Relaxed structures: I41/amd Sn(110) on P6222 NbSi2(0001)

9 cells of Sn(110) on 6 of NbSi2(0001), with [001] along [11-20]; the film is strained by +3.5% and −2.9% in the plane and +0.0% along its normal. The learned potential PET-MAD placed the film on the substrate, for up to three pairs of terminations. DFT then relaxed up to 6 Å on each side of the interface, with the rest of the substrate held and the rest of the film rigid, and the same atoms of each slab alone.

The interface (Nb36Si72Sn54), relaxed in r2SCAN+rVV10:
162
Lattice="-9.5691 0 0 2.3923 -12.4306 0 0 0 38.4" pbc="T T F"
Si -7.238 -11.06 7.398
Si -2.454 -11.06 7.398
Si -4.73 -9.652 7.396
Si 0.054 -9.652 7.396
Si -4.846 -6.917 7.398
Si -0.061 -6.917 7.398
Si -7.123 -5.509 7.396
Si -2.338 -5.509 7.396
Si -7.238 -2.773 7.398
Si -2.454 -2.773 7.398
Si -4.73 -1.365 7.396
Si 0.054 -1.365 7.396
Nb -4.784 -12.427 7.458
Nb 0.001 -12.427 7.458
Nb -7.176 -8.284 7.458
Nb -2.391 -8.284 7.458
Nb -4.784 -4.14 7.458
Nb 0.001 -4.14 7.458
Si -3.539 -11.773 9.579
Si 1.246 -11.773 9.579
Nb -5.985 -10.356 9.594
Nb -1.2 -10.356 9.594
Si -3.646 -8.938 9.575
Si 1.138 -8.938 9.575
Si -5.931 -7.629 9.579
Si -1.146 -7.629 9.579
Nb -3.592 -6.213 9.594
Nb 1.192 -6.213 9.594
Si -6.039 -4.795 9.575
Si -1.254 -4.795 9.575
Si -8.323 -3.486 9.579
Si -3.539 -3.486 9.579
Nb -5.985 -2.069 9.594
Nb -1.2 -2.069 9.594
Si -8.431 -0.651 9.575
Si -3.646 -0.651 9.575
Si -6.029 -11.774 11.762
Si -1.245 -11.774 11.762
Nb -3.588 -10.357 11.761
Nb 1.196 -10.357 11.761
Si -5.929 -8.94 11.765
Si -1.144 -8.94 11.765
Si -3.637 -7.63 11.762
Si 1.147 -7.63 11.762
Nb -5.981 -6.213 11.761
Nb -1.196 -6.213 11.761
Si -8.321 -4.796 11.765
Si -3.537 -4.796 11.765
Si -6.029 -3.487 11.762
Si -1.245 -3.487 11.762
Nb -8.373 -2.07 11.761
Nb -3.588 -2.07 11.761
Si -5.929 -0.653 11.765
Si -1.144 -0.653 11.765
Si 0.001 -9.602 13.946
Si 0 -6.969 13.946
Nb -4.782 -12.427 13.958
Si -7.166 -11.106 13.955
Si -2.398 -11.117 13.958
Si -4.785 -9.604 13.962
Nb -7.173 -8.284 13.954
Nb -2.396 -8.287 13.953
Si -4.785 -6.968 13.961
Si -7.172 -5.455 13.959
Si -2.403 -5.465 13.954
Nb -4.788 -4.143 13.957
Nb 0 -4.141 13.953
Si -7.168 -2.817 13.962
Si -2.401 -2.83 13.952
Si -4.794 -1.324 13.963
Si 0.009 -1.31 13.954
Nb -2.393 0.001 13.952
Si 1.271 -11.747 16.128
Nb -1.185 -10.359 16.132
Si 1.138 -8.962 16.128
Si -1.137 -7.608 16.127
Nb 1.186 -6.212 16.134
Si -1.271 -4.824 16.128
Si -8.308 -3.456 16.14
Nb -1.197 -2.07 16.125
Si -3.654 -0.686 16.139
Si -3.527 -11.773 16.171
Nb -5.972 -10.356 16.168
Si -3.649 -8.953 16.16
Si -5.921 -7.619 16.163
Nb -3.597 -6.215 16.165
Si -6.042 -4.8 16.171
Si -3.536 -3.491 16.16
Nb -5.981 -2.071 16.187
Si -8.426 -0.649 16.161
Si -1.149 -11.824 18.316
Nb -3.501 -10.353 18.305
Nb 1.191 -10.356 18.29
Si -1.185 -8.898 18.307
Si 1.185 -7.673 18.311
Nb -6.063 -6.218 18.308
Nb -1.194 -6.215 18.29
Si -8.42 -4.747 18.32
Si -1.177 -3.526 18.297
Nb -8.432 -2.059 18.296
Nb -3.534 -2.082 18.296
Si -1.219 -0.613 18.297
Si -5.937 -11.771 18.408
Si -5.998 -8.914 18.397
Si -3.568 -7.658 18.385
Si -3.632 -4.8 18.402
Si -5.965 -3.504 18.441
Si -5.997 -0.64 18.442
Sn -0.878 -10.338 20.57
Sn 0.848 -6.236 20.576
Sn -1.206 -2.07 20.555
Sn -7.097 -10.41 20.785
Sn -2.504 -6.161 20.776
Sn -7.48 -2.097 20.888
Sn -4.505 -2.053 20.883
Sn -4.096 -10.346 20.993
Sn -5.514 -6.259 21.008
Sn -0.056 -8.282 22.698
Sn -1.371 -12.358 22.789
Sn -8.259 -4.211 22.792
Sn -1.798 -4.077 22.784
Sn -0.659 -0.059 22.786
Sn -6.435 -8.338 22.878
Sn -3.24 -8.236 22.858
Sn -5.057 -4.117 22.927
Sn -6.981 -0.03 22.935
Sn -2.276 -10.366 24.845
Sn 0.888 -10.333 24.829
Sn -7.329 -6.189 24.849
Sn -0.928 -6.218 24.833
Sn -2.807 -2.075 24.836
Sn 0.383 -2.05 24.835
Sn -5.478 -10.342 24.866
Sn -4.116 -6.213 24.866
Sn -5.99 -2.063 24.873
Sn -6.14 -12.418 26.956
Sn -2.95 -12.418 26.956
Sn 0.24 -12.418 26.956
Sn -4.811 -8.275 26.956
Sn -1.621 -8.275 26.956
Sn 1.569 -8.275 26.956
Sn -6.672 -4.131 26.956
Sn -3.482 -4.131 26.956
Sn -0.292 -4.131 26.956
Sn -7.073 -10.348 29.025
Sn -3.884 -10.348 29.025
Sn -0.694 -10.348 29.025
Sn -5.744 -6.204 29.025
Sn -2.554 -6.204 29.025
Sn 0.635 -6.204 29.025
Sn -7.605 -2.061 29.025
Sn -4.415 -2.061 29.025
Sn -1.226 -2.061 29.025
Sn -4.536 -12.426 31.043
Sn -1.347 -12.426 31.043
Sn 1.843 -12.426 31.043
Sn -6.397 -8.282 31.043
Sn -3.207 -8.282 31.043
Sn -0.018 -8.282 31.043
Sn -8.258 -4.138 31.043
Sn -5.068 -4.138 31.043
Sn -1.878 -4.138 31.043

The strained slab of I41/amd Sn(110) alone (Sn54), relaxed in r2SCAN+rVV10:
54
Lattice="-9.5691 0 0 2.3923 -12.4306 0 0 0 24" pbc="T T F"
Sn -6.532 -10.698 6.887
Sn -3.342 -10.698 6.887
Sn -0.153 -10.699 6.887
Sn -5.198 -6.554 6.891
Sn -2.008 -6.555 6.89
Sn 1.182 -6.555 6.891
Sn -7.066 -2.409 6.887
Sn -3.877 -2.41 6.885
Sn -0.686 -2.409 6.887
Sn -6.67 -8.456 8.834
Sn -3.481 -8.456 8.834
Sn -0.291 -8.457 8.834
Sn -8.541 -4.309 8.833
Sn -5.351 -4.309 8.833
Sn -2.162 -4.309 8.832
Sn -7.209 -0.167 8.834
Sn -4.019 -0.168 8.833
Sn -0.83 -0.167 8.834
Sn -5.134 -10.421 10.924
Sn -1.944 -10.422 10.924
Sn 1.246 -10.421 10.924
Sn -6.985 -6.28 10.924
Sn -3.795 -6.28 10.924
Sn -0.605 -6.28 10.924
Sn -8.852 -2.135 10.925
Sn -5.663 -2.135 10.925
Sn -2.473 -2.135 10.924
Sn -6.144 -12.407 13.037
Sn -2.954 -12.407 13.037
Sn 0.236 -12.407 13.037
Sn -4.815 -8.263 13.037
Sn -1.625 -8.263 13.037
Sn 1.565 -8.263 13.037
Sn -6.675 -4.12 13.037
Sn -3.486 -4.12 13.037
Sn -0.296 -4.12 13.037
Sn -7.077 -10.336 15.106
Sn -3.887 -10.336 15.106
Sn -0.698 -10.336 15.106
Sn -5.748 -6.192 15.106
Sn -2.558 -6.192 15.106
Sn 0.631 -6.192 15.106
Sn -7.609 -2.049 15.106
Sn -4.419 -2.049 15.106
Sn -1.229 -2.049 15.106
Sn -4.54 -12.414 17.124
Sn -1.351 -12.414 17.124
Sn 1.839 -12.414 17.124
Sn -6.401 -8.27 17.124
Sn -3.211 -8.27 17.124
Sn -0.022 -8.27 17.124
Sn -8.262 -4.127 17.124
Sn -5.072 -4.127 17.124
Sn -1.882 -4.127 17.124
